Relaxed point defects in Hf2WC3 (C2/m)

Each is one defect in a periodic cell, named by the atoms that it adds and removes. Nearby atoms may have rearranged, and its site needn't be the most stable one. Unless it was free, the lattice is the bulk crystal's, which may come from another functional.

One interstitial H atom (C24HHf16W8), relaxed in r2SCAN with the lattice free:
49
Lattice="4.6194 -4.8142 -5.2607 9.2509 0.0088 -10.5187 11.0762 -9.6232 -0.0141" pbc="T T T"
C 17.561 -7.986 -14.5
C 14.782 -6.443 -14.504
Hf 15.69 -8.016 -13.155
Hf 21.256 -11.208 -13.141
Hf 18.482 -9.568 -13.125
C 19.388 -11.24 -11.816
C 16.653 -9.602 -11.777
C 13.901 -4.796 -11.774
C 11.088 -3.185 -11.814
W 20.313 -12.786 -10.526
W 17.588 -11.249 -10.526
Hf 14.776 -9.614 -10.527
Hf 20.296 -9.635 -10.529
W 17.519 -7.995 -10.523
W 14.879 -6.366 -10.518
Hf 12.012 -4.732 -10.539
H 11.996 -6.532 -9.645
C 18.483 -12.809 -9.264
C 15.712 -11.242 -9.256
C 18.45 -9.617 -9.28
C 15.716 -7.982 -9.256
C 10.155 -4.817 -9.271
C 13.026 -6.398 -9.214
Hf 16.604 -12.836 -7.96
Hf 8.325 -4.826 -7.954
Hf 16.623 -9.61 -7.916
Hf 13.871 -8.021 -7.883
Hf 8.3 -1.6 -7.86
Hf 11.057 -6.396 -7.797
C 9.223 -6.432 -6.551
C 14.815 -9.633 -6.52
C 12.007 -7.996 -6.547
C 6.49 -4.825 -6.542
C 9.206 -3.19 -6.531
C 6.454 -1.642 -6.533
W 7.33 -3.419 -5.379
Hf 12.941 -9.621 -5.284
W 10.143 -8.013 -5.281
W 7.457 -6.457 -5.272
W 4.66 -1.652 -5.296
C 13.861 -11.263 -4.012
C 11.048 -9.64 -4.033
C 8.279 -4.813 -4.03
C 5.566 -3.189 -4.002
Hf 6.455 -4.817 -2.655
Hf 9.225 -6.396 -2.643
Hf 3.687 -3.223 -2.648
C 10.155 -7.979 -1.287
C 7.378 -6.437 -1.291
